Relaxed surfaces of Bi2Rh2Ir7Sn8Hg (R-3m)

Miller indices refer to the conventional cell with roughly a = 4.0 Å, c = 182.8 Å. A slab's termination, or an adsorbate's site, needn't be the most stable one. Unless it was free, the lattice is the bulk crystal's, which may come from another functional.

A (01-15) slab (12 Bi, 6 Hg, 42 Ir, 12 Rh and 48 Sn atoms), relaxed in r2SCAN with the first 50 atoms held:
120
Lattice="3.9699 0 0 1.9849 61.1812 0 0 0 26.2002" pbc="T T F"
Hg 3.97 30.686 10.913
Sn 1.985 44.538 11.065
Rh 3.97 57.314 11.116
Sn 3.97 9.085 11.183
Sn 1.985 23.247 11.364
Sn 3.97 36.002 11.413
Sn 1.985 50.165 11.594
Rh 1.985 1.936 11.662
Sn 3.97 14.712 11.712
Ir 1.985 4.757 11.927
Hg 1.985 28.563 11.864
Sn 3.97 41.622 11.942
Sn 1.985 55.801 12.124
Ir 1.985 7.566 12.191
Sn 3.97 20.333 12.241
Rh 1.985 34.469 12.42
Ir 1.985 10.384 12.456
Sn 3.97 47.245 12.471
Bi 3.97 0.274 12.656
Ir 1.985 13.197 12.721
Ir 1.985 37.297 12.686
Bi 3.97 26.089 12.783
Ir 1.985 40.099 12.949
Ir 1.985 16.009 12.985
Sn 3.97 52.871 13
Sn 3.97 6.056 13.2
Ir 1.985 42.919 13.215
Ir 1.985 18.829 13.251
Bi 3.97 32.838 13.418
Ir 1.985 21.631 13.514
Ir 1.985 45.73 13.479
Bi 3.97 58.653 13.544
Sn 3.97 11.683 13.73
Ir 1.985 48.543 13.744
Rh 1.985 24.458 13.78
Sn 3.97 38.594 13.959
Ir 1.985 51.361 14.009
Sn 1.985 3.127 14.076
Sn 3.97 17.306 14.259
Hg 1.985 30.364 14.336
Ir 1.985 54.171 14.273
Sn 3.97 44.216 14.488
Rh 1.985 56.992 14.539
Sn 1.985 8.763 14.606
Sn 3.97 22.925 14.787
Sn 1.985 35.68 14.836
Sn 3.97 49.843 15.017
Rh 3.97 1.614 15.085
Sn 1.985 14.39 15.135
Hg 3.97 28.241 15.287
Sn 1.985 3.608 7.704
Sn 1.985 9.359 8.056
Sn 1.985 36.196 8.403
Rh 3.97 2.125 8.46
Ir 3.97 5.114 8.473
Sn 1.985 15.009 8.598
Ir 3.97 7.809 8.776
Sn 1.985 41.886 8.813
Ir 3.97 10.739 9.056
Sn 1.985 20.653 9.111
Rh 3.97 34.687 9.137
Ir 3.97 37.639 9.244
Ir 3.97 13.465 9.312
Sn 1.985 47.54 9.346
Bi 1.985 0.423 9.376
Ir 3.97 40.345 9.541
Ir 3.97 16.396 9.585
Bi 1.985 26.399 9.57
Sn 1.985 6.358 9.787
Ir 3.97 19.11 9.825
Ir 3.97 43.271 9.807
Sn 1.985 53.181 9.865
Ir 3.97 22.027 10.122
Bi 1.985 33.059 10.076
Ir 3.97 45.997 10.064
Sn 1.985 12 10.32
Ir 3.97 48.92 10.338
Bi 1.985 58.905 10.33
Rh 3.97 24.827 10.425
Sn 1.985 38.894 10.545
Ir 3.97 51.642 10.59
Sn 3.97 3.506 10.655
Sn 1.985 17.639 10.852
Ir 3.97 54.552 10.88
Ir 3.97 4.376 15.32
Sn 1.985 41.286 15.348
Sn 3.97 55.422 15.546
Ir 3.97 7.286 15.61
Sn 1.985 20.033 15.652
Rh 3.97 34.117 15.766
Bi 1.985 0.021 15.868
Ir 3.97 10.006 15.863
Sn 1.985 46.928 15.88
Ir 3.97 12.929 16.136
Bi 1.985 25.846 16.139
Ir 3.97 36.909 16.074
Sn 1.985 5.747 16.335
Ir 3.97 15.654 16.392
Ir 3.97 39.818 16.375
Sn 1.985 52.569 16.413
Ir 3.97 42.532 16.613
Ir 3.97 18.584 16.664
Bi 1.985 32.627 16.728
Bi 1.985 58.504 16.825
Sn 1.985 11.387 16.854
Ir 3.97 45.463 16.889
Ir 3.97 21.28 16.953
Rh 3.97 24.226 17.09
Sn 1.985 38.274 17.092
Ir 3.97 48.188 17.143
Sn 1.985 17.039 17.385
Ir 3.97 51.118 17.425
Sn 1.985 43.918 17.599
Hg 3.97 30.235 17.697
Ir 3.97 53.813 17.727
Rh 3.97 56.802 17.741
Sn 1.985 22.712 17.818
Sn 1.985 49.568 18.144
Sn 1.985 55.319 18.497
Hg 1.985 28.078 18.671

A (01-12) slab (12 Bi, 6 Hg, 42 Ir, 12 Rh and 48 Sn atoms), relaxed in r2SCAN with the first 46 atoms held:
120
Lattice="3.9699 0 0 0 60.9554 0 0 0 25.635" pbc="T T F"
Sn 0 12.631 10.908
Sn 1.985 42.293 10.878
Sn 0 18.275 11.121
Sn 1.985 47.937 11.09
Sn 0 23.915 11.333
Sn 1.985 53.584 11.303
Hg 0 29.25 11.534
Bi 1.985 59.388 11.521
Sn 1.985 4.108 11.735
Rh 0 35.178 11.757
Sn 1.985 9.765 11.947
Ir 0 38.016 11.864
Ir 0 40.829 11.97
Ir 0 43.659 12.076
Sn 1.985 15.413 12.16
Ir 0 46.481 12.182
Ir 0 49.305 12.288
Sn 1.985 21.055 12.372
Ir 0 52.133 12.395
Ir 0 54.953 12.501
Bi 1.985 26.832 12.59
Rh 0 57.784 12.608
Rh 0 2.654 12.827
Bi 1.985 33.606 12.845
Ir 0 5.485 12.933
Ir 0 8.305 13.039
Ir 0 11.133 13.146
Sn 1.985 39.384 13.062
Ir 0 13.957 13.252
Sn 1.985 45.026 13.274
Ir 0 16.779 13.358
Ir 0 19.609 13.465
Sn 1.985 50.674 13.487
Ir 0 22.422 13.571
Rh 0 25.26 13.677
Sn 1.985 56.331 13.7
Bi 1.985 1.051 13.913
Hg 0 31.188 13.9
Sn 1.985 6.854 14.132
Sn 0 36.524 14.101
Sn 1.985 12.502 14.344
Sn 0 42.164 14.313
Sn 0 47.807 14.526
Sn 1.985 18.145 14.556
Sn 0 53.455 14.738
Sn 1.985 23.785 14.769
Sn 0 36.668 7.655
Sn 0 42.392 7.739
Sn 0 48.069 7.975
Sn 0 53.767 8.192
Ir 1.985 38.183 8.376
Bi 0 59.602 8.378
Rh 1.985 35.206 8.483
Ir 1.985 40.888 8.544
Sn 0 4.138 8.738
Ir 1.985 43.827 8.657
Sn 0 9.851 8.816
Ir 1.985 46.561 8.763
Ir 1.985 49.511 8.876
Sn 0 15.53 9.018
Ir 1.985 52.243 8.963
Ir 1.985 55.184 9.136
Sn 0 21.196 9.229
Rh 1.985 58.002 9.202
Bi 0 26.961 9.365
Rh 1.985 2.681 9.538
Ir 1.985 5.644 9.472
Bi 0 33.618 9.515
Ir 1.985 8.351 9.631
Sn 0 39.496 9.634
Ir 1.985 11.293 9.725
Ir 1.985 14.032 9.828
Ir 1.985 16.966 9.934
Sn 0 45.154 9.851
Ir 1.985 19.697 10.031
Sn 0 50.827 10.065
Ir 1.985 22.625 10.163
Rh 1.985 25.438 10.305
Sn 0 56.528 10.294
Hg 1.985 31.199 10.374
Bi 0 1.037 10.506
Sn 1.985 36.7 10.635
Sn 0 6.948 10.714
Bi 0 59.394 14.931
Hg 1.985 29.187 14.999
Sn 0 3.901 15.144
Rh 1.985 35.016 15.119
Ir 1.985 37.822 15.266
Sn 0 9.609 15.369
Ir 1.985 40.743 15.404
Ir 1.985 43.473 15.5
Sn 0 15.283 15.582
Ir 1.985 46.404 15.607
Ir 1.985 49.138 15.71
Sn 0 20.946 15.794
Ir 1.985 52.068 15.818
Bi 0 26.803 15.939
Rh 1.985 57.749 15.901
Ir 1.985 54.786 15.954
Rh 1.985 2.431 16.236
Bi 0 33.571 16.15
Sn 0 39.242 16.206
Ir 1.985 5.252 16.294
Sn 0 44.906 16.416
Ir 1.985 8.195 16.473
Ir 1.985 10.926 16.557
Sn 0 50.568 16.636
Ir 1.985 13.876 16.672
Sn 0 56.287 16.692
Ir 1.985 16.61 16.777
Ir 1.985 19.557 16.888
Ir 1.985 22.267 17.023
Rh 1.985 25.229 16.98
Bi 0 0.83 17.058
Sn 0 6.668 17.24
Hg 1.985 31.274 17.331
Sn 0 12.367 17.46
Sn 0 18.049 17.687
Sn 0 23.757 17.789
Hg 0 29.14 18.384

A (01-15) slab (12 Bi, 6 Hg, 42 Ir, 12 Rh and 48 Sn atoms), relaxed in r2SCAN with the first 62 atoms held:
120
Lattice="3.9699 0 0 1.9849 61.1812 0 0 0 28.1027" pbc="T T F"
Sn 1.985 20.655 11.481
Ir 3.97 10.706 11.696
Rh 3.97 34.791 11.66
Sn 1.985 47.567 11.71
Bi 1.985 0.596 11.896
Ir 3.97 37.618 11.926
Ir 3.97 13.519 11.961
Bi 1.985 26.411 12.022
Ir 3.97 16.331 12.225
Ir 3.97 40.421 12.189
Sn 1.985 53.193 12.24
Sn 1.985 6.378 12.44
Ir 3.97 19.151 12.491
Ir 3.97 43.241 12.455
Bi 1.985 33.16 12.657
Ir 3.97 46.052 12.719
Ir 3.97 21.953 12.754
Bi 1.985 58.975 12.784
Sn 1.985 12.005 12.969
Rh 3.97 24.78 13.02
Ir 3.97 48.865 12.984
Sn 1.985 38.916 13.199
Ir 3.97 51.683 13.249
Sn 3.97 3.449 13.316
Sn 1.985 17.628 13.498
Ir 3.97 54.493 13.513
Hg 3.97 30.686 13.576
Sn 1.985 44.538 13.728
Sn 3.97 9.085 13.846
Rh 3.97 57.314 13.778
Sn 1.985 23.247 14.027
Sn 3.97 36.002 14.076
Rh 1.985 1.936 14.324
Sn 1.985 50.165 14.257
Sn 3.97 14.712 14.375
Hg 1.985 28.563 14.527
Ir 1.985 4.757 14.59
Sn 3.97 41.622 14.604
Sn 1.985 55.801 14.787
Ir 1.985 7.566 14.854
Sn 3.97 20.333 14.904
Ir 1.985 10.384 15.119
Rh 1.985 34.469 15.083
Sn 3.97 47.245 15.133
Bi 3.97 0.274 15.319
Ir 1.985 37.297 15.349
Ir 1.985 13.197 15.384
Bi 3.97 26.089 15.445
Ir 1.985 16.009 15.648
Ir 1.985 40.099 15.612
Sn 3.97 52.871 15.663
Sn 3.97 6.056 15.863
Ir 1.985 18.829 15.913
Ir 1.985 42.919 15.877
Bi 3.97 32.838 16.08
Ir 1.985 45.73 16.142
Ir 1.985 21.631 16.177
Bi 3.97 58.653 16.207
Sn 3.97 11.683 16.392
Rh 1.985 24.458 16.443
Ir 1.985 48.543 16.407
Sn 3.97 38.594 16.622
Sn 3.97 36.491 7.673
Sn 3.97 42.223 8.007
Rh 1.985 34.99 8.421
Ir 1.985 37.97 8.468
Sn 3.97 47.87 8.604
Ir 1.985 40.658 8.715
Ir 1.985 43.626 8.99
Sn 3.97 53.544 9.145
Bi 3.97 33.318 9.347
Ir 1.985 46.32 9.305
Ir 1.985 49.257 9.59
Bi 3.97 59.397 9.706
Sn 3.97 39.23 9.782
Ir 1.985 51.981 9.83
Hg 1.985 30.85 10.174
Ir 1.985 54.91 10.159
Sn 1.985 3.722 10.267
Sn 3.97 44.848 10.315
Rh 1.985 57.725 10.399
Sn 1.985 36.362 10.643
Sn 1.985 9.355 10.687
Sn 3.97 50.507 10.849
Rh 3.97 2.218 10.971
Ir 3.97 5.135 11.145
Sn 1.985 41.952 11.081
Sn 1.985 15.012 11.18
Hg 3.97 28.819 11.15
Ir 3.97 7.82 11.437
Sn 3.97 56.184 11.389
Sn 1.985 3.066 16.713
Ir 1.985 51.429 16.666
Sn 3.97 44.237 16.922
Sn 3.97 17.297 17.021
Hg 1.985 30.431 16.953
Ir 1.985 54.114 16.957
Rh 1.985 57.031 17.131
Sn 1.985 8.742 17.254
Sn 3.97 49.894 17.415
Sn 3.97 22.887 17.459
Rh 3.97 1.524 17.704
Sn 1.985 14.401 17.788
Sn 3.97 55.527 17.835
Ir 3.97 4.339 17.944
Hg 3.97 28.4 17.929
Ir 3.97 7.269 18.273
Sn 1.985 20.019 18.321
Bi 3.97 61.033 18.396
Ir 3.97 9.992 18.513
Ir 3.97 12.929 18.798
Bi 1.985 25.931 18.756
Sn 1.985 5.705 18.958
Ir 3.97 15.624 19.112
Ir 3.97 18.592 19.388
Sn 1.985 11.379 19.499
Ir 3.97 21.279 19.634
Rh 3.97 24.259 19.682
Sn 1.985 17.026 20.096
Sn 1.985 22.758 20.43

A (01-12) slab (12 Bi, 6 Hg, 42 Ir, 12 Rh and 48 Sn atoms), relaxed in r2SCAN with the first 56 atoms held:
120
Lattice="3.9699 0 0 0 60.9554 0 0 0 26.7317" pbc="T T F"
Sn 1.985 15.413 11.091
Ir 0 46.481 11.113
Ir 0 49.305 11.219
Sn 1.985 21.055 11.303
Ir 0 52.133 11.326
Ir 0 54.953 11.432
Bi 1.985 26.832 11.521
Rh 0 57.784 11.538
Rh 0 2.654 11.758
Bi 1.985 33.606 11.776
Ir 0 5.485 11.864
Ir 0 8.305 11.97
Sn 1.985 39.384 11.993
Ir 0 11.133 12.077
Ir 0 13.957 12.183
Sn 1.985 45.026 12.205
Ir 0 16.779 12.289
Ir 0 19.61 12.396
Sn 1.985 50.674 12.418
Ir 0 22.422 12.502
Rh 0 25.26 12.608
Sn 1.985 56.331 12.631
Bi 1.985 1.051 12.844
Hg 0 31.188 12.831
Sn 0 36.524 13.032
Sn 1.985 6.854 13.063
Sn 0 42.164 13.244
Sn 1.985 12.502 13.275
Sn 1.985 18.145 13.487
Sn 0 47.807 13.457
Sn 1.985 23.785 13.7
Sn 0 53.455 13.669
Hg 1.985 29.121 13.9
Bi 0 59.258 13.888
Sn 0 3.978 14.101
Rh 1.985 35.049 14.123
Ir 1.985 37.887 14.23
Sn 0 9.636 14.314
Ir 1.985 40.7 14.336
Ir 1.985 43.53 14.443
Sn 0 15.283 14.527
Ir 1.985 46.352 14.549
Sn 0 20.926 14.739
Ir 1.985 49.176 14.655
Ir 1.985 52.004 14.761
Ir 1.985 54.824 14.868
Bi 0 26.703 14.956
Rh 1.985 57.655 14.974
Rh 1.985 2.525 15.193
Bi 0 33.477 15.211
Ir 1.985 5.356 15.3
Ir 1.985 8.176 15.406
Sn 0 39.254 15.428
Ir 1.985 11.004 15.512
Ir 1.985 13.828 15.619
Sn 0 44.896 15.641
Sn 0 4.097 7.719
Sn 0 9.865 7.694
Sn 0 15.534 7.964
Sn 0 21.216 8.182
Bi 0 26.892 8.203
Ir 1.985 5.646 8.393
Ir 1.985 8.341 8.486
Rh 1.985 2.661 8.559
Ir 1.985 11.316 8.604
Ir 1.985 14.032 8.762
Ir 1.985 16.974 8.876
Ir 1.985 19.703 8.963
Ir 1.985 22.643 9.11
Rh 1.985 25.44 9.232
Hg 1.985 31.343 9.304
Bi 0 1.009 9.568
Sn 0 6.974 9.634
Sn 0 12.616 9.85
Sn 1.985 36.623 9.946
Sn 0 18.288 10.067
Sn 1.985 42.279 10.105
Sn 0 23.942 10.293
Hg 0 29.181 10.288
Sn 1.985 47.932 10.251
Sn 1.985 53.577 10.453
Sn 1.985 4.167 10.668
Bi 1.985 59.324 10.666
Sn 1.985 9.762 10.78
Rh 0 35.15 10.751
Ir 0 38.069 10.781
Ir 0 40.777 10.908
Ir 0 43.715 11.02
Ir 1.985 16.594 15.712
Ir 1.985 19.532 15.824
Ir 1.985 22.24 15.951
Rh 1.985 25.159 15.98
Sn 0 50.547 15.951
Bi 0 0.985 16.066
Sn 0 56.142 16.063
Sn 0 6.732 16.279
Hg 1.985 31.128 16.444
Sn 1.985 36.367 16.439
Sn 0 12.377 16.48
Sn 0 18.03 16.627
Sn 1.985 42.021 16.665
Sn 0 23.686 16.786
Sn 1.985 47.693 16.882
Sn 1.985 53.335 17.097
Bi 1.985 59.3 17.164
Hg 0 28.966 17.428
Rh 0 34.869 17.5
Ir 0 37.666 17.622
Ir 0 40.606 17.769
Ir 0 43.335 17.856
Ir 0 46.277 17.97
Ir 0 48.993 18.128
Ir 0 51.969 18.245
Rh 0 57.648 18.173
Ir 0 54.663 18.339
Bi 1.985 33.417 18.529
Sn 1.985 39.093 18.549
Sn 1.985 44.775 18.768
Sn 1.985 50.444 19.037
Sn 1.985 56.212 19.013
